Relaxed point defects in PbSnP2S6 (P21)

Each is one defect in a periodic cell, named by the atoms that it adds and removes. Nearby atoms may have rearranged, and its site needn't be the most stable one. Unless it was free, the lattice is the bulk crystal's, which may come from another functional.

P in place of one Pb atom (P13Pb5S36Sn6, charge -3), loosely relaxed in r2SCAN:
60
Lattice="6.6479 7.6297 0.01 6.4457 0 9.3994 6.8502 -7.6297 -9.3793" pbc="T T T"
S 7.181 -5.399 -6.804
S 12.934 -1.492 -6.555
P 11.435 -0.126 -6.459
S 9.213 -3.736 -5.177
P 7.882 -0.528 -4.88
Pb 5.229 -4.198 -4.717
Pb 11.989 -4.02 -4.725
Pb 14.694 -0.052 -4.715
S 11.185 0.618 -4.619
P 8.668 -3.782 -3.26
P 7.731 -1.612 -3.065
P 8.73 3.754 -2.878
S 7.265 -5.207 -2.849
S 13.004 -1.567 -2.693
S 7.298 2.364 -2.714
S 5.806 -1.852 -2.514
S 10.334 -4.185 -2.128
S 10.412 3.075 -1.979
S 9.092 -0.577 -1.95
P 14.615 -2.215 -1.687
S 2.747 -0.78 -1.706
S 16.008 -0.743 -1.719
P 8.005 5.419 -1.615
S 12.259 -6.8 -0.182
Sn 10.277 -2.191 -0.237
Sn 8.543 1.978 -0.152
S 5.789 0.631 -0.05
Sn 17.911 -1.743 -0.029
S 12.244 0.791 0.007
Sn 2.077 2.035 -0.049
S 14.291 -3.076 0.121
Sn 5.39 -2.161 0.104
Sn 14.94 2.037 0.231
S 7.712 4.552 0.197
S 7.883 -3.05 0.306
P 11.954 -6.077 1.673
S 4.121 2.998 1.677
P 5.481 1.501 1.757
P 11.975 1.551 1.819
S 10.498 -4.669 1.854
S 16.277 -0.79 1.934
S 10.602 3.025 1.957
S 2.88 -0.629 2.192
S 9.576 -0.794 2.362
S 13.71 2.108 2.71
S 7.146 2.152 2.681
S 6.037 -1.491 2.989
P 4.582 -0.068 3.063
P 11.211 -0.009 3.214
S 12.824 -1.424 3.325
Pb 11.874 3.66 4.614
S 8.81 -3.103 4.675
S 9.018 4.628 4.659
Pb 7.996 -0.169 4.928
S 4.39 0.753 4.892
S 10.847 0.911 4.96
S 7.214 2.361 6.534
P 8.639 3.8 6.451
S 12.763 6.035 6.829
S 10.273 3.18 7.461

P in place of one Pb atom (P13Pb5S36Sn6, charge -2, atomic moments summing to 0.5 μB), loosely relaxed in r2SCAN:
60
Lattice="6.6479 7.6297 0.01 6.4457 0 9.3994 6.8502 -7.6297 -9.3793" pbc="T T T"
S 7.206 -5.412 -6.796
S 12.908 -1.505 -6.571
P 11.424 -0.125 -6.461
S 9.195 -3.43 -5.169
P 7.888 -0.646 -4.902
Pb 5.173 -4.255 -4.716
Pb 12.041 -3.984 -4.735
Pb 14.731 -0.149 -4.728
S 11.151 0.608 -4.619
P 8.67 -3.763 -3.262
S 7.286 -5.191 -2.915
P 7.763 -1.685 -2.937
P 8.728 3.727 -2.882
S 12.993 -1.588 -2.704
S 7.306 2.324 -2.718
S 5.822 -1.723 -2.499
S 10.335 -4.172 -2.167
S 9.144 -0.571 -1.953
S 10.426 3.087 -1.981
P 14.609 -2.222 -1.698
S 2.744 -0.807 -1.708
S 15.993 -0.735 -1.743
P 7.996 5.395 -1.628
S 12.25 -6.807 -0.179
Sn 10.294 -2.22 -0.17
Sn 17.885 -1.756 -0.059
Sn 8.572 2.009 -0.1
S 5.78 0.652 -0.047
S 12.271 0.759 -0.001
Sn 2.065 2.027 -0.016
S 14.288 -3.076 0.115
Sn 5.366 -2.108 0.176
Sn 14.987 2.045 0.248
S 7.691 4.542 0.19
S 7.854 -3.053 0.292
P 11.982 -6.083 1.679
S 4.086 2.998 1.699
P 5.46 1.517 1.76
P 12.009 1.554 1.788
S 10.518 -4.676 1.856
S 16.252 -0.758 1.927
S 10.639 3.029 1.932
S 2.89 -0.657 2.158
S 9.586 -0.798 2.366
S 13.737 2.069 2.718
S 7.129 2.171 2.683
S 6.036 -1.466 3.001
P 4.565 -0.054 3.06
P 11.207 0.02 3.192
S 12.764 -1.48 3.328
Pb 11.916 3.676 4.64
S 9.035 4.615 4.644
S 8.78 -3.117 4.674
S 4.319 0.789 4.87
Pb 8.007 -0.166 4.959
S 10.875 0.891 4.957
P 8.636 3.794 6.439
S 7.197 2.365 6.514
S 12.747 6.015 6.82
S 10.263 3.161 7.447

P in place of one Pb atom (P13Pb5S36Sn6, charge -4, atomic moments summing to 0.5 μB), relaxed in r2SCAN:
60
Lattice="6.6479 7.6297 0.01 6.4457 0 9.3994 6.8502 -7.6297 -9.3793" pbc="T T T"
S 7.257 -5.416 -6.834
S 12.937 -1.519 -6.591
P 11.476 -0.118 -6.447
S 9.274 -3.726 -5.092
P 7.807 -0.379 -4.913
Pb 14.539 -0.008 -4.681
Pb 11.986 -4.063 -4.617
S 11.327 0.634 -4.613
Pb 5.432 -3.95 -4.548
P 8.705 -3.773 -3.164
P 7.627 -1.656 -3.23
P 8.742 3.747 -2.884
S 7.286 -5.233 -2.82
S 7.31 2.353 -2.772
S 12.995 -1.606 -2.66
S 5.713 -1.769 -2.514
S 10.437 -4.385 -2.053
S 9.029 -0.626 -2.086
S 10.398 3.053 -1.944
P 14.624 -2.25 -1.668
S 2.726 -0.812 -1.654
S 15.991 -0.756 -1.708
P 7.983 5.388 -1.61
Sn 10.266 -2.216 -0.403
S 12.295 -6.824 -0.171
Sn 8.563 1.93 -0.172
Sn 17.897 -1.734 0.009
S 5.748 0.626 -0.048
S 12.241 0.833 -0.014
S 14.3 -3.1 0.145
Sn 5.346 -2.15 0.107
Sn 2.077 1.99 0.05
S 7.876 -3.042 0.221
Sn 14.997 2.067 0.216
S 7.656 4.483 0.178
P 11.989 -6.064 1.679
S 4.109 2.991 1.71
S 10.567 -4.633 1.84
P 5.47 1.492 1.768
P 11.946 1.613 1.782
S 10.538 3.049 1.919
S 16.29 -0.742 1.961
S 2.878 -0.647 2.189
S 9.56 -0.784 2.317
S 7.14 2.135 2.677
S 13.653 2.222 2.682
S 6.031 -1.508 2.985
P 4.572 -0.084 3.067
S 12.831 -1.335 3.231
P 11.186 0.022 3.156
S 8.871 -3.08 4.69
Pb 11.828 3.657 4.662
S 8.983 4.603 4.676
Pb 7.998 -0.199 4.903
S 4.38 0.716 4.902
S 10.826 0.908 4.925
P 8.651 3.765 6.47
S 7.25 2.31 6.578
S 12.752 6.017 6.825
S 10.305 3.181 7.459

P in place of one Sn atom (P13Pb6S36Sn5, charge +1), loosely relaxed in r2SCAN:
60
Lattice="6.6479 7.6297 0.01 6.4457 0 9.3994 6.8502 -7.6297 -9.3793" pbc="T T T"
S 7.077 -5.302 -6.819
S 12.81 -1.394 -6.533
P 11.292 -0.047 -6.431
Pb 12.264 -3.946 -4.969
S 9.278 -3.163 -4.713
S 10.934 0.808 -4.651
Pb 14.794 -0.244 -4.572
Pb 8.075 -0.063 -4.65
Pb 5.386 -3.923 -4.488
P 8.77 -3.976 -2.98
P 8.774 3.717 -2.982
S 7.331 2.288 -2.89
S 13.987 2.255 -2.88
S 12.899 -1.609 -2.658
S 6.285 -1.742 -2.514
S 10.451 3.093 -2.044
S 10.362 -4.574 -1.792
S 2.685 -0.814 -1.778
S 15.965 -0.759 -1.779
P 8.034 -2.32 -1.714
P 14.578 -2.233 -1.717
S 9.364 -0.832 -1.748
P 7.946 5.328 -1.693
S 12.237 -6.915 -0.155
S 5.581 0.706 -0.154
P 9.103 -5.146 -0.071
S 12.301 0.813 -0.071
Sn 2.019 2.037 -0.076
Sn 17.761 -1.818 0.021
S 14.314 -3.048 0.119
Sn 4.416 -1.806 0.101
Sn 11.368 -1.679 0.137
Sn 8.739 1.962 0.136
S 7.702 4.529 0.146
S 7.846 -3.328 0.152
S 10.455 -4.563 1.537
P 11.95 -6.092 1.644
P 5.327 1.526 1.662
P 12.01 1.553 1.781
S 3.953 3.013 1.787
S 10.577 3.002 1.886
S 9.517 -0.652 2.042
S 16.098 -0.718 2.026
S 2.847 -0.648 2.058
S 7.071 2.13 2.541
S 13.666 2.201 2.743
S 5.961 -1.523 2.87
S 12.583 -1.541 2.896
P 4.552 -0.069 3
P 11.183 -0.082 3.043
S 8.889 -3.072 4.602
S 8.793 4.541 4.57
Pb 11.846 3.553 4.679
Pb 7.825 -0.248 4.798
S 4.307 0.751 4.81
S 10.893 0.671 4.876
P 8.517 3.751 6.405
S 7.091 2.322 6.534
S 12.712 5.955 6.774
S 10.187 3.146 7.368

P in place of one Sn atom (P13Pb6S36Sn5, charge -1), loosely relaxed in r2SCAN:
60
Lattice="6.6479 7.6297 0.01 6.4457 0 9.3994 6.8502 -7.6297 -9.3793" pbc="T T T"
S 7.362 -5.435 -6.82
S 12.847 -1.525 -6.504
P 11.466 -0.059 -6.39
S 9.093 -2.991 -4.853
Pb 8.087 -0.209 -4.719
Pb 11.99 -3.908 -4.571
S 11.168 0.75 -4.599
Pb 14.749 -0.124 -4.481
Pb 5.407 -3.831 -4.428
P 8.773 -3.744 -2.988
P 8.741 3.728 -3.014
S 7.362 -5.21 -2.938
S 7.323 2.293 -2.904
S 6.318 -1.513 -2.799
S 12.923 -1.597 -2.605
S 10.526 -4.363 -2.191
S 10.444 3.153 -2.093
S 9.389 -0.676 -1.919
S 2.632 -0.809 -1.787
P 14.613 -2.262 -1.669
S 15.968 -0.768 -1.747
P 7.911 5.317 -1.705
P 7.937 -2.141 -1.634
S 5.593 0.749 -0.181
S 12.419 -6.96 -0.146
Sn 11.168 -1.639 -0.128
Sn 4.503 -1.777 -0.046
S 12.283 0.814 -0.04
Sn 17.871 -1.785 0.093
Sn 2.047 2.004 0.092
S 7.637 4.514 0.12
S 14.33 -3.058 0.164
Sn 8.636 1.873 0.192
P 15.865 2.284 0.328
S 7.93 -3.932 0.557
P 12.156 -6.142 1.674
S 10.779 -4.598 1.657
P 5.344 1.528 1.67
P 11.897 1.546 1.798
S 3.959 3.005 1.798
S 10.486 3.017 1.84
S 2.879 -0.715 1.919
S 9.396 -0.691 1.946
S 16.236 -0.573 2.001
S 7.077 2.126 2.536
S 5.948 -1.575 2.81
S 12.5 -1.509 2.887
P 4.542 -0.129 2.921
S 13.461 2.114 2.928
P 11.042 -0.11 2.98
S 8.83 -3.059 4.562
S 8.793 4.595 4.6
S 4.219 0.673 4.729
Pb 7.792 -0.246 4.767
S 10.656 0.658 4.799
Pb 11.744 3.538 4.756
P 8.527 3.745 6.402
S 7.091 2.321 6.497
S 12.676 5.953 6.763
S 10.2 3.125 7.338

P in place of one Sn atom (P13Pb6S36Sn5, charge -3), loosely relaxed in r2SCAN:
60
Lattice="6.6479 7.6297 0.01 6.4457 0 9.3994 6.8502 -7.6297 -9.3793" pbc="T T T"
P 5.717 -6.226 -7.679
S 7.373 -5.496 -6.777
S 12.982 -1.619 -6.469
P 11.534 -0.214 -6.383
S 8.968 -3.016 -4.86
Pb 8.073 -0.224 -4.87
Pb 14.801 -0.163 -4.61
S 11.208 0.584 -4.588
Pb 5.376 -3.895 -4.541
Pb 11.962 -3.83 -4.499
S 6.209 -1.451 -3.13
P 8.63 -3.722 -2.974
P 8.739 3.731 -3.042
S 7.304 -5.253 -2.931
S 7.327 2.291 -2.948
S 12.977 -1.588 -2.639
S 10.428 -4.234 -2.171
S 10.436 3.109 -2.144
S 2.658 -0.822 -1.87
S 9.136 -0.724 -1.766
P 7.591 -2.105 -1.692
S 15.965 -0.778 -1.667
P 7.945 5.341 -1.731
P 14.6 -2.273 -1.638
S 5.623 0.785 -0.167
S 12.42 -6.983 -0.13
Sn 10.565 -2.159 -0.071
Sn 17.936 -1.869 -0.091
S 12.127 0.958 -0.073
Sn 5.301 -1.913 0.093
Sn 2.072 1.921 0.133
S 7.642 4.534 0.083
S 14.284 -3.139 0.158
Sn 8.779 1.936 0.168
S 8.325 -3.536 0.414
P 15.709 2.184 0.71
P 5.376 1.572 1.69
P 11.886 1.684 1.734
S 3.955 3.017 1.78
S 10.489 3.178 1.849
S 10.721 -4.769 1.883
S 16.337 -0.801 2.016
S 2.856 -0.664 2.016
S 9.328 -0.57 2.025
S 7.07 2.216 2.559
S 5.999 -1.508 2.741
S 12.461 -1.418 2.827
P 4.538 -0.081 2.926
P 11.044 0.017 2.923
S 13.459 2.23 2.87
S 8.829 -3.043 4.537
S 8.834 4.589 4.629
Pb 11.781 3.564 4.716
S 4.33 0.65 4.778
S 10.659 0.798 4.763
Pb 7.917 -0.175 4.908
P 8.543 3.753 6.432
S 7.09 2.336 6.495
S 12.663 5.938 6.758
S 10.208 3.102 7.358

P in place of one Sn atom (P13Pb6S36Sn5, charge -2, atomic moments summing to 0.5 μB), loosely relaxed in r2SCAN:
60
Lattice="6.6479 7.6297 0.01 6.4457 0 9.3994 6.8502 -7.6297 -9.3793" pbc="T T T"
P 5.806 -6.329 -7.667
S 7.459 -5.599 -6.783
S 12.976 -1.681 -6.44
P 11.549 -0.263 -6.367
Pb 8.092 -0.225 -4.86
S 8.959 -3.041 -4.812
S 11.24 0.586 -4.592
Pb 11.919 -3.923 -4.534
Pb 5.421 -3.835 -4.521
Pb 14.659 -0.181 -4.443
S 6.21 -1.419 -3.128
P 8.759 3.774 -3.079
S 7.368 2.314 -2.984
S 7.276 -5.246 -2.861
P 8.622 -3.73 -2.919
S 12.937 -1.628 -2.593
S 10.463 3.178 -2.169
S 10.423 -4.272 -2.128
S 2.681 -0.791 -1.847
S 9.136 -0.753 -1.78
P 7.544 -2.119 -1.685
P 7.948 5.355 -1.745
P 14.587 -2.297 -1.616
S 15.942 -0.792 -1.643
S 5.619 0.772 -0.17
S 12.473 -7.048 -0.13
Sn 10.63 -2.135 -0.089
Sn 17.951 -1.915 -0.076
S 11.99 0.987 -0.094
Sn 4.572 -1.768 0.004
Sn 8.929 1.802 0.126
Sn 2.097 1.948 0.091
S 7.68 4.54 0.057
S 14.279 -3.161 0.18
S 8.444 -3.455 0.673
P 15.817 2.275 0.688
P 5.37 1.567 1.679
P 11.871 1.708 1.74
S 10.895 -4.774 1.821
S 3.946 3.015 1.787
S 2.914 -0.715 1.907
S 10.455 3.174 1.898
S 16.345 -0.814 2.023
S 9.339 -0.503 2.012
S 7.058 2.204 2.562
S 5.982 -1.525 2.781
S 12.465 -1.398 2.801
S 13.492 2.22 2.81
P 4.561 -0.093 2.923
P 11.062 0.047 2.941
S 8.875 -3.014 4.5
S 8.861 4.623 4.647
Pb 7.865 -0.146 4.692
S 4.218 0.661 4.743
Pb 11.806 3.601 4.722
S 10.68 0.807 4.777
P 8.547 3.758 6.429
S 7.11 2.327 6.474
S 12.695 5.985 6.727
S 10.223 3.122 7.356

P in place of one S atom (P13Pb6S35Sn6, charge +1), loosely relaxed in r2SCAN:
60
Lattice="6.6479 7.6297 0.01 6.4457 0 9.3994 6.8502 -7.6297 -9.3793" pbc="T T T"
P 10.023 -1.265 -7.282
S 7.255 -5.461 -6.791
S 12.12 -1.678 -6.604
P 11.243 0.186 -6.359
Pb 5.424 -3.901 -4.822
S 9.044 -3.1 -4.74
Pb 12.011 -4.157 -4.543
Pb 8.066 -0.227 -4.472
S 11.01 0.913 -4.529
Pb 14.869 -0.129 -4.41
P 8.818 3.749 -2.977
P 8.759 -3.915 -2.934
S 7.355 2.346 -2.859
S 13.971 2.281 -2.79
S 12.858 -1.679 -2.644
S 6.281 -1.63 -2.603
S 10.421 -4.536 -1.962
S 10.46 3.128 -1.988
S 2.758 -0.782 -1.811
S 9.349 -0.815 -1.757
S 15.867 -0.778 -1.779
P 7.954 -2.284 -1.666
P 14.521 -2.327 -1.699
P 8.008 5.385 -1.713
Sn 17.927 -1.815 -0.231
S 12.268 -6.871 -0.126
S 5.61 0.754 -0.077
S 12.27 0.781 -0.106
Sn 8.727 2.043 -0.051
Sn 2.124 1.953 0.048
Sn 15.24 2.03 0.003
S 14.257 -3.141 0.126
Sn 4.529 -1.802 0.059
Sn 11.255 -1.811 0.076
S 7.737 4.589 0.13
S 7.674 -3.087 0.175
P 12.003 -6.004 1.664
P 12.019 1.57 1.736
S 10.619 -4.528 1.776
P 5.348 1.541 1.763
S 3.915 2.984 1.847
S 10.599 3.013 1.851
S 2.85 -0.707 2.04
S 9.551 -0.685 2.046
S 13.732 2.176 2.637
S 7.014 2.206 2.68
S 5.972 -1.522 2.906
S 12.681 -1.486 2.862
P 4.525 -0.115 3.002
P 11.228 -0.072 2.998
S 8.965 -3.074 4.597
Pb 11.827 3.614 4.618
S 8.886 4.591 4.602
Pb 7.991 -0.191 4.701
S 10.941 0.705 4.828
S 4.167 0.636 4.854
P 8.575 3.733 6.4
S 7.193 2.252 6.492
S 12.795 6.04 6.713
S 10.242 3.163 7.38

P in place of one S atom (P13Pb6S35Sn6, charge +3), loosely relaxed in r2SCAN:
60
Lattice="6.6479 7.6297 0.01 6.4457 0 9.3994 6.8502 -7.6297 -9.3793" pbc="T T T"
P 10.722 -2.577 -7.714
S 10.635 -4.652 -7.383
S 7.2 -5.54 -6.726
S 12.294 -1.702 -6.619
P 10.943 0.01 -6.501
Pb 5.309 -4.016 -4.827
S 9.079 -3.008 -4.722
S 11.052 0.756 -4.6
Pb 14.87 0.031 -4.547
Pb 11.978 -3.977 -4.294
Pb 8.166 -0.055 -4.334
P 8.767 -3.82 -2.916
P 8.785 3.816 -2.949
S 7.353 -5.282 -2.831
S 7.341 2.393 -2.802
S 12.95 -1.554 -2.613
S 6.223 -1.574 -2.541
S 10.433 -4.43 -1.923
S 10.43 3.226 -1.94
S 2.676 -0.715 -1.715
S 9.329 -0.744 -1.711
P 7.949 5.44 -1.68
P 14.546 -2.285 -1.63
P 7.924 -2.2 -1.635
S 15.979 -0.795 -1.594
S 12.306 -6.985 -0.073
S 12.275 0.8 -0.119
S 5.675 0.884 -0.05
Sn 8.637 1.92 -0.137
Sn 4.7 -1.846 -0.043
Sn 1.583 1.662 -0.05
S 14.157 -3.151 0.143
Sn 15.087 2.054 0.058
S 7.44 4.605 0.09
S 7.628 -3.017 0.206
Sn 11.441 -1.904 0.236
P 11.933 -6.144 1.75
P 12.024 1.598 1.712
S 10.615 -4.593 1.775
P 5.453 1.596 1.801
S 10.634 3.068 1.818
S 2.84 -0.634 2.047
S 9.515 -0.603 2.054
S 13.755 2.182 2.62
S 7.056 2.336 2.718
S 12.621 -1.481 2.854
S 5.967 -1.411 2.887
P 4.493 -0.034 3.016
P 11.224 -0.026 2.996
Pb 11.826 3.636 4.437
Pb 8.083 -0.062 4.491
S 8.889 -3.03 4.619
S 8.957 4.636 4.658
S 10.943 0.763 4.83
S 4.157 0.74 4.859
P 8.657 3.826 6.459
S 7.341 2.284 6.559
S 12.703 6.107 6.724
S 10.342 3.213 7.479
Sn 11.164 5.42 8.599

P in place of one S atom (P13Pb6S35Sn6, charge +5), loosely relaxed in r2SCAN:
60
Lattice="6.6479 7.6297 0.01 6.4457 0 9.3994 6.8502 -7.6297 -9.3793" pbc="T T T"
P 8.974 -6.09 -7.557
S 10.632 -4.771 -7.455
S 12.836 -1.498 -6.442
P 11.349 -0.163 -6.272
S 8.942 -3.092 -4.779
Pb 8.135 -0.04 -4.811
Pb 11.775 -3.782 -4.546
Pb 5.31 -3.745 -4.455
S 11.113 0.762 -4.531
Pb 14.8 -0.229 -4.265
P 8.758 -3.812 -2.906
P 8.807 3.859 -2.888
S 7.404 2.422 -2.775
S 7.352 -5.29 -2.745
S 12.902 -1.641 -2.581
S 6.194 -1.514 -2.579
S 10.458 -4.336 -1.968
S 10.491 3.247 -1.933
S 2.65 -0.612 -1.783
P 7.887 -2.181 -1.675
S 9.269 -0.705 -1.718
P 14.552 -2.359 -1.612
S 15.928 -0.868 -1.595
P 7.912 5.491 -1.649
S 12.246 -6.925 -0.165
Sn 4.824 -2.179 -0.195
Sn 11.174 -1.824 -0.136
S 5.676 0.814 -0.07
S 12.29 0.869 -0.121
Sn 14.855 1.833 -0.149
Sn 8.435 1.944 0.029
S 14.183 -3.371 0.084
S 7.5 -3.04 0.145
S 7.686 4.723 0.207
P 18.269 1.394 1.596
P 5.438 1.509 1.769
P 11.975 1.624 1.75
S 10.585 3.079 1.832
S 11.103 -4.413 1.901
S 9.502 -0.644 1.999
S 2.839 -0.444 2.044
S 16.113 -0.728 2.177
S 6.997 2.382 2.646
S 13.691 2.243 2.66
S 5.853 -1.578 2.879
S 12.618 -1.488 2.886
P 11.193 -0.064 2.964
P 4.628 -0.035 3.144
Pb 8.102 -0.206 4.546
S 8.944 -3.036 4.638
Pb 11.888 3.583 4.575
S 8.958 4.639 4.634
S 10.863 0.734 4.791
S 4.263 0.726 4.933
S 7.162 2.289 6.321
P 8.602 3.782 6.385
S 12.619 6.028 6.878
S 10.158 2.971 7.456
Sn 8.171 1.77 8.642
Sn 11.352 5.586 9.314

P in place of one S atom (P13Pb6S35Sn6, charge -1), relaxed in r2SCAN:
60
Lattice="6.6479 7.6297 0.01 6.4457 0 9.3994 6.8502 -7.6297 -9.3793" pbc="T T T"
S 7.291 -5.395 -6.787
S 12.782 -1.478 -6.488
P 11.372 -0.015 -6.358
S 9.041 -3.048 -4.799
Pb 8.158 -0.242 -4.767
Pb 5.439 -4.008 -4.646
Pb 11.948 -3.959 -4.565
Pb 14.784 -0.162 -4.577
S 11.13 0.773 -4.518
P 8.768 -3.881 -2.96
P 8.791 3.754 -2.999
S 7.351 -5.327 -2.902
S 7.367 2.322 -2.916
S 6.25 -1.618 -2.653
S 12.926 -1.645 -2.653
S 10.481 -4.472 -2.101
S 10.454 3.148 -2.026
S 2.712 -0.791 -1.826
S 9.34 -0.782 -1.808
S 15.988 -0.825 -1.785
P 7.925 -2.25 -1.692
P 14.606 -2.294 -1.717
P 7.968 5.375 -1.734
S 12.226 -6.873 -0.069
S 12.292 0.731 -0.121
S 5.603 0.787 -0.143
Sn 4.79 -1.848 -0.008
Sn 11.135 -1.8 -0.005
Sn 8.635 2.027 0.009
S 14.306 -3.115 0.106
S 7.597 -2.988 0.121
Sn 2.065 1.96 0.066
S 7.66 4.563 0.096
Sn 17.78 -1.799 0.299
Sn 15.409 1.539 0.51
P 5.357 1.573 1.707
P 11.969 1.57 1.684
P 12.022 -6.044 1.758
S 3.914 3.011 1.807
S 10.59 3.047 1.762
S 10.595 -4.596 1.869
S 2.857 -0.67 1.996
S 9.507 -0.663 1.986
P 16.059 -0.655 2.056
S 7.054 2.213 2.574
S 13.677 2.211 2.605
S 5.951 -1.503 2.859
S 12.591 -1.495 2.872
P 4.518 -0.072 2.956
P 11.171 -0.061 2.968
S 8.912 -3.053 4.581
S 8.92 4.562 4.584
Pb 7.922 -0.224 4.828
S 4.214 0.721 4.78
S 10.857 0.754 4.772
Pb 11.805 3.698 4.768
P 8.569 3.716 6.382
S 7.118 2.303 6.457
S 12.745 6.014 6.704
S 10.225 3.078 7.338

P in place of one S atom (P13Pb6S35Sn6, charge -3), relaxed in r2SCAN:
60
Lattice="6.6479 7.6297 0.01 6.4457 0 9.3994 6.8502 -7.6297 -9.3793" pbc="T T T"
S 7.243 -5.481 -6.858
S 12.795 -1.527 -6.538
P 11.381 -0.08 -6.423
P 8.945 -3.098 -4.895
Pb 5.956 -3.803 -4.766
Pb 14.799 -0.239 -4.695
Pb 11.92 -3.758 -4.634
Pb 8.245 -0.41 -4.604
S 11.09 0.692 -4.615
P 8.759 -3.859 -2.962
P 8.781 3.791 -2.967
S 7.373 2.342 -2.881
S 14.056 2.253 -2.746
S 6.194 -1.647 -2.559
S 12.849 -1.647 -2.572
S 10.518 -4.34 -1.989
S 10.419 3.193 -1.948
S 2.702 -0.786 -1.753
S 15.937 -0.767 -1.751
P 7.904 -2.278 -1.65
P 14.577 -2.266 -1.679
S 9.315 -0.805 -1.715
P 7.928 5.389 -1.688
S 12.238 -6.87 -0.155
Sn 11.118 -2.23 -0.22
Sn 4.577 -1.966 -0.131
S 5.53 0.725 -0.137
S 12.228 0.813 -0.067
Sn 17.876 -1.767 0.018
Sn 2.126 1.972 0
S 14.325 -3.106 0.146
Sn 8.691 1.988 0.083
Sn 15.161 2.031 0.129
S 7.604 4.535 0.123
S 7.542 -3.062 0.19
P 11.946 -6.064 1.68
P 5.33 1.536 1.694
P 11.945 1.61 1.73
S 10.589 -4.562 1.772
S 3.948 3.027 1.777
S 10.515 3.063 1.851
S 16.151 -0.653 1.995
S 2.799 -0.665 2.106
S 9.452 -0.639 2.16
S 7.05 2.162 2.554
S 13.636 2.273 2.643
S 5.915 -1.514 2.921
S 12.625 -1.424 2.887
P 4.501 -0.065 3.011
P 11.162 -0.028 3.027
S 8.924 -3.003 4.635
Pb 7.886 -0.203 4.628
S 8.925 4.616 4.623
Pb 11.851 3.572 4.734
S 4.232 0.765 4.816
S 10.879 0.769 4.859
P 8.535 3.752 6.408
S 7.114 2.337 6.467
S 12.702 6.047 6.797
S 10.212 3.155 7.372

P in place of one S atom (P13Pb6S35Sn6, charge +2, atomic moments summing to 0.6 μB), loosely relaxed in r2SCAN:
60
Lattice="6.6479 7.6297 0.01 6.4457 0 9.3994 6.8502 -7.6297 -9.3793" pbc="T T T"
P 10.575 -2.639 -7.654
S 10.563 -4.699 -7.249
S 7.213 -5.565 -6.725
S 12.203 -1.709 -6.613
P 10.916 0.026 -6.524
Pb 5.381 -4.02 -4.828
S 9.043 -3.033 -4.698
S 11.048 0.786 -4.619
Pb 14.875 -0.054 -4.47
Pb 11.951 -4.014 -4.323
Pb 8.2 -0.047 -4.293
P 8.848 3.821 -2.971
P 8.756 -3.842 -2.888
S 7.345 -5.305 -2.794
S 7.366 2.432 -2.832
S 12.89 -1.604 -2.649
S 6.232 -1.586 -2.533
S 10.429 -4.455 -1.917
S 10.469 3.199 -1.947
S 2.768 -0.692 -1.773
P 8.022 5.473 -1.75
P 14.504 -2.305 -1.672
S 9.327 -0.758 -1.707
P 7.929 -2.213 -1.621
S 15.901 -0.803 -1.634
S 12.3 -6.895 -0.097
S 12.3 0.8 -0.102
S 5.61 0.917 -0.064
Sn 8.646 2.036 -0.092
Sn 4.662 -1.795 -0.043
S 14.125 -3.174 0.113
Sn 15.088 2.041 0.065
S 7.594 4.662 0.059
S 7.649 -3.024 0.222
Sn 11.395 -1.92 0.304
P 11.936 -6.125 1.746
P 12.034 1.612 1.719
S 10.618 -4.568 1.806
P 5.401 1.606 1.798
S 10.632 3.074 1.82
S 2.858 -0.666 2.052
S 9.542 -0.598 2.054
S 13.75 2.22 2.633
S 7.018 2.359 2.683
S 12.646 -1.467 2.842
S 5.998 -1.417 2.875
P 4.51 -0.058 3.021
P 11.244 -0.014 3.001
Pb 11.808 3.662 4.496
S 8.982 -3.033 4.595
Pb 8.075 -0.122 4.565
S 8.894 4.611 4.622
S 10.977 0.768 4.834
S 4.175 0.674 4.879
P 8.622 3.794 6.431
S 7.288 2.26 6.538
S 12.841 6.139 6.596
S 10.311 3.212 7.408
Sn 11.198 5.469 8.653
Sn 8.019 1.72 9.329

P in place of one S atom (P13Pb6S35Sn6, charge +4, atomic moments summing to 0.6 μB), loosely relaxed in r2SCAN:
60
Lattice="6.6479 7.6297 0.01 6.4457 0 9.3994 6.8502 -7.6297 -9.3793" pbc="T T T"
Sn 11.816 -1.885 -9.292
P 9.016 -6.04 -7.538
S 12.825 -1.403 -6.514
P 11.381 0.014 -6.395
S 8.92 -3.131 -4.813
Pb 8.184 -0.089 -4.842
Pb 5.249 -3.876 -4.598
Pb 11.758 -3.759 -4.565
S 11.099 0.797 -4.566
Pb 14.798 -0.187 -4.196
P 8.717 -3.86 -2.936
P 8.798 3.858 -2.894
S 7.416 2.399 -2.78
S 13.948 2.33 -2.723
S 12.872 -1.658 -2.589
S 6.204 -1.545 -2.597
S 10.426 -4.402 -2.019
S 10.501 3.258 -1.965
P 7.904 -2.201 -1.7
S 9.309 -0.752 -1.739
S 2.614 -0.599 -1.75
P 14.52 -2.372 -1.615
S 15.895 -0.883 -1.594
P 7.892 5.481 -1.647
Sn 4.847 -2.147 -0.249
S 12.301 -6.82 -0.146
S 5.764 0.758 -0.068
S 12.368 0.799 -0.082
Sn 11.187 -1.884 -0.01
Sn 8.498 1.91 -0.015
Sn 15.035 1.883 0.036
S 14.139 -3.371 0.095
S 7.519 -3.031 0.138
S 7.696 4.688 0.205
P 11.982 -5.943 1.712
P 11.998 1.59 1.747
S 10.581 -4.526 1.756
P 5.501 1.488 1.759
S 10.612 3.05 1.824
S 3.873 2.862 1.85
S 9.503 -0.652 2.003
S 2.859 -0.416 2.013
S 16.139 -0.613 2.086
S 7.06 2.348 2.646
S 13.704 2.225 2.678
S 5.836 -1.588 2.917
S 12.608 -1.515 2.88
P 11.194 -0.076 2.975
P 4.623 -0.028 3.131
S 8.926 -3.018 4.64
Pb 8.064 -0.19 4.594
Pb 11.827 3.564 4.608
S 8.956 4.615 4.679
S 10.857 0.71 4.805
S 4.26 0.766 4.91
S 7.092 2.293 6.332
P 8.58 3.737 6.422
S 12.618 6.025 6.872
S 10.089 2.91 7.503
Sn 7.985 1.704 8.691
